Relaxed surfaces of GeS2 (I-4)

Miller indices refer to the conventional cell with roughly a = 8.3 Å, c = 14.1 Å. A slab's termination, or an adsorbate's site, needn't be the most stable one. Unless it was free, the lattice is the bulk crystal's, which may come from another functional.

A (001) slab (20 Ge and 40 S atoms), relaxed in r2SCAN+rVV10 with the first 22 atoms held:
60
Lattice="8.327 0 0 0 16.6541 0 0 0 28.213" pbc="T T F"
Ge 5.76 3.512 11.726
Ge 2.567 4.815 11.726
Ge 5.76 11.839 11.726
Ge 2.567 13.142 11.726
S 7.354 2.55 12.933
S 0.973 5.777 12.933
S 7.354 10.877 12.933
S 0.973 14.104 12.933
S 4.164 4.164 13.124
S 4.164 12.491 13.124
Ge 0 4.164 14.107
Ge 0 12.491 14.107
S 0 0 15.089
S 0 8.327 15.089
S 1.613 3.191 15.28
S 6.714 5.136 15.28
S 1.613 11.518 15.28
S 6.714 13.463 15.28
Ge 0.652 1.597 16.487
Ge 7.675 6.731 16.487
Ge 0.652 9.924 16.487
Ge 7.675 15.058 16.487
Ge 2.979 15.808 7.69
S 2.534 1.371 7.766
S 4.128 4.453 7.925
S 4.289 12.31 7.952
S 5.284 15.752 8.043
S 5.089 7.858 8.137
S 3.293 8.852 8.099
Ge 3.541 2.72 9.196
Ge 4.935 13.984 9.272
Ge 4.688 6 9.423
Ge 3.676 10.701 9.381
S 5.234 1.831 10.354
S 1.774 3.167 10.497
S 1.858 11.353 10.533
S 3.24 14.867 10.481
S 6.487 5.357 10.601
S 2.989 6.695 10.64
S 5.362 9.99 10.605
S 6.666 13.502 10.552
S 1.018 14.096 17.618
S 2.431 0.862 17.652
S 7.369 2.428 17.722
S 1.187 6.068 17.652
S 5.886 7.059 17.722
S 2.444 9.601 17.719
S 7.145 10.594 17.65
S 5.909 15.645 17.723
Ge 6.749 0.658 18.947
Ge 1.718 7.872 18.882
Ge 6.612 8.789 18.881
Ge 1.591 15.807 18.88
S 3.366 15.535 20.109
S 3.606 7.467 20.155
S 4.724 9.197 20.154
S 5.424 1.761 20.305
S 0.002 8.334 20.267
S 0.024 16.531 20.278
Ge 3.221 1.206 20.399

A (100) slab (15 Ge and 30 S atoms), relaxed in r2SCAN+rVV10:
45
Lattice="8.327 0 0 0 14.313 0 0 0 27.0843" pbc="T T F"
S 7.333 14.31 6.941
S 5.168 2.436 7.766
Ge 0.57 13.331 8.027
S 2.634 4.769 8.269
S 2.465 14.296 8.329
Ge 6.743 1.309 8.767
S 0.112 2.637 9.296
Ge 4.067 3.715 9.321
S 0.011 11.691 9.32
Ge 1.665 1.272 10.083
S 5.944 0.008 10.396
S 5.8 4.683 10.386
S 3.377 2.271 10.969
Ge 7.695 13.11 11.001
S 3.148 7.09 11.084
S 1.095 14.243 11.781
Ge 4.843 5.916 11.935
S 0.995 9.541 11.918
S 6.599 7.161 12.531
S 6.73 11.852 12.539
Ge 2.591 8.295 12.862
S 4.164 4.542 13.542
S 4.164 9.717 13.542
Ge 0 10.656 13.542
Ge 5.736 8.295 14.222
S 1.597 11.852 14.545
S 1.728 7.161 14.554
Ge 3.484 5.916 15.149
S 7.332 9.541 15.166
S 7.233 14.243 15.304
S 5.179 7.09 16
S 4.95 2.271 16.115
Ge 0.632 13.11 16.083
S 2.383 0.008 16.689
S 2.527 4.683 16.698
Ge 6.662 1.272 17.001
S 8.215 2.637 17.788
Ge 4.261 3.715 17.763
S 8.316 11.691 17.764
Ge 1.584 1.309 18.317
S 5.693 4.769 18.815
S 5.862 14.296 18.755
Ge 7.757 13.331 19.058
S 3.159 2.436 19.319
S 0.994 14.31 20.143

A (001) slab (10 Ge and 20 S atoms), relaxed in r2SCAN+rVV10 with the first 9 atoms held:
30
Lattice="8.327 0 0 0 8.327 0 0 0 27.2309" pbc="T T F"
Ge 3.512 2.567 11.726
Ge 4.815 5.76 11.726
S 2.55 0.973 12.933
S 5.777 7.354 12.933
S 4.164 4.164 13.124
Ge 4.164 0 14.107
S 0 0 15.089
S 5.136 1.613 15.28
S 3.191 6.714 15.28
Ge 0 4.164 6.706
S 7.33 2.596 8.033
S 4.164 4.164 7.951
S 0.997 5.731 8.033
Ge 5.795 3.506 9.338
Ge 2.532 4.821 9.338
S 1.727 3.114 10.502
S 6.6 5.213 10.502
S 5.214 1.738 10.564
S 3.113 6.589 10.564
Ge 6.686 0.545 16.493
Ge 1.641 7.782 16.493
S 2.281 1.275 17.654
S 7.014 2.36 17.721
S 1.313 5.967 17.721
S 6.046 7.052 17.654
Ge 0.441 1.72 18.879
Ge 7.886 6.607 18.879
S 0.862 3.6 20.138
S 7.465 4.727 20.138
S 0 0 20.264

A (110) slab (10 Ge and 20 S atoms), relaxed in r2SCAN+rVV10 with the first 11 atoms held:
30
Lattice="9.2674 0 0 -1.7854 9.0938 0 0 0 26.5822" pbc="T T F"
S 5.943 7.183 11.328
S 0.301 4.151 11.463
Ge -1.285 7.817 11.937
S 0.604 0.774 12.8
S 6.307 3.88 12.838
Ge -0.893 4.547 13.291
S -0.637 6.704 13.744
S 3.098 3.805 13.782
Ge 5.09 4.302 14.646
S -0.274 3.452 15.12
S 5.32 6.425 15.254
S 0.847 8.606 6.941
Ge 3.101 8.698 7.177
S 6.799 8.323 7.909
Ge -0.438 8.818 8.733
S 1.558 1.851 9.352
S 3.357 8.232 9.355
Ge 5.514 8.637 9.7
S 7.264 1.669 10.338
S 0.209 7.425 10.333
Ge 0.085 1.991 11.013
Ge 1.823 4.01 15.588
S 5.801 2.589 15.881
S 1.786 6.074 16.459
S 2.21 2.345 17.022
Ge 3.913 6.362 17.041
Ge 4.351 2.657 17.522
S 4.439 8.564 17.828
S 4.562 4.729 18.53
S 4.84 0.684 18.77

A (101) slab (10 Ge and 20 S atoms), relaxed in r2SCAN+rVV10 with the first 11 atoms held:
30
Lattice="8.327 0 0 -4.1635 8.2795 0 0 0 27.6688" pbc="T T F"
Ge 3.512 2.254 11.695
S 1.735 3.591 11.83
Ge 5.76 4.8 12.083
S 4.164 6.336 12.223
S 2.55 0.409 12.466
Ge 0 7.185 12.717
S 5.204 2.849 13.004
S -0.973 5.36 13.521
S 1.613 7.71 14.148
S 3.123 1.104 16.003
Ge 0.652 7.952 16.133
S 5.549 3.571 6.875
S 3.147 5.301 8.814
Ge 4.85 3.846 8.875
S 4.136 1.851 9.612
S -1.722 4.612 10.054
S 0.995 7.005 10.752
Ge 2.577 5.449 10.939
S -0.014 5.938 16.828
S 6.556 0.465 17.287
S 0.952 2.796 17.881
Ge 2.544 1.262 18.131
Ge -0.695 6.364 18.885
S -2.48 7.687 19.001
Ge 5.716 0.633 19.329
S 4.087 2.154 19.469
S -1.595 4.527 19.765
Ge 0.027 3.008 19.901
S 0.96 6.965 20.245
S 7.329 1.201 20.751
